Relaxed crystal structures

Ho2PdSn6 (Cmmm), relaxed in r2SCAN:
{"group": "Cmmm", "cell": {"a": 4.354, "b": 22.99, "c": 4.434}, "sites": [["Ho", "4i", 0, 0.1782, 0], ["Pd", "2c", 0.5, 0, 0.5], ["Sn", "4i", 0, 0.4274, 0], ["Sn", "4j", 0, 0.0745, 0.5], ["Sn", "4j", 0, 0.2934, 0.5]]}

Y2PtSn6 (Cmmm), relaxed in r2SCAN:
{"group": "Cmmm", "cell": {"a": 4.372, "b": 23.19, "c": 4.458}, "sites": [["Y", "4i", 0, 0.1772, 0], ["Pt", "2c", 0.5, 0, 0.5], ["Sn", "4i", 0, 0.4282, 0], ["Sn", "4j", 0, 0.0734, 0.5], ["Sn", "4j", 0, 0.2926, 0.5]]}

Ac2PtSn6 (Cmmm), relaxed in r2SCAN:
{"group": "Cmmm", "cell": {"a": 4.531, "b": 25.061, "c": 4.667}, "sites": [["Ac", "4i", 0, 0.1713, 0], ["Pt", "2c", 0.5, 0, 0.5], ["Sn", "4i", 0, 0.4371, 0], ["Sn", "4j", 0, 0.064, 0.5], ["Sn", "4j", 0, 0.2872, 0.5]]}

Y2PtGe6 (Cmce), relaxed in r2SCAN:
{"group": "Cmce", "cell": {"a": 8.146, "b": 8.043, "c": 21.793}, "sites": [["Y", "16g", 0.2511, 0.3754, 0.0804], ["Pt", "8f", 0, 0.1258, 0.1416], ["Ge", "16g", 0.2772, 0.1254, 0.1935], ["Ge", "8f", 0, 0.1198, 0.459], ["Ge", "8f", 0, 0.1309, 0.0287], ["Ge", "8f", 0, 0.404, 0.1937], ["Ge", "8f", 0, 0.3468, 0.3067]]}

Sc2PtSi6 (Cmmm), relaxed in r2SCAN:
{"group": "Cmmm", "cell": {"a": 3.714, "b": 21.07, "c": 3.769}, "sites": [["Sc", "4i", 0, 0.1778, 0], ["Pt", "2c", 0.5, 0, 0.5], ["Si", "4i", 0, 0.4214, 0], ["Si", "4j", 0, 0.0794, 0.5], ["Si", "4j", 0, 0.2848, 0.5]]}

Lu2NiSi6 (Cmmm), relaxed in r2SCAN:
{"group": "Cmmm", "cell": {"a": 3.74, "b": 20.821, "c": 3.821}, "sites": [["Lu", "4i", 0, 0.1716, 0], ["Ni", "2c", 0.5, 0, 0.5], ["Si", "4i", 0, 0.4349, 0], ["Si", "4j", 0, 0.0668, 0.5], ["Si", "4j", 0, 0.2847, 0.5]]}
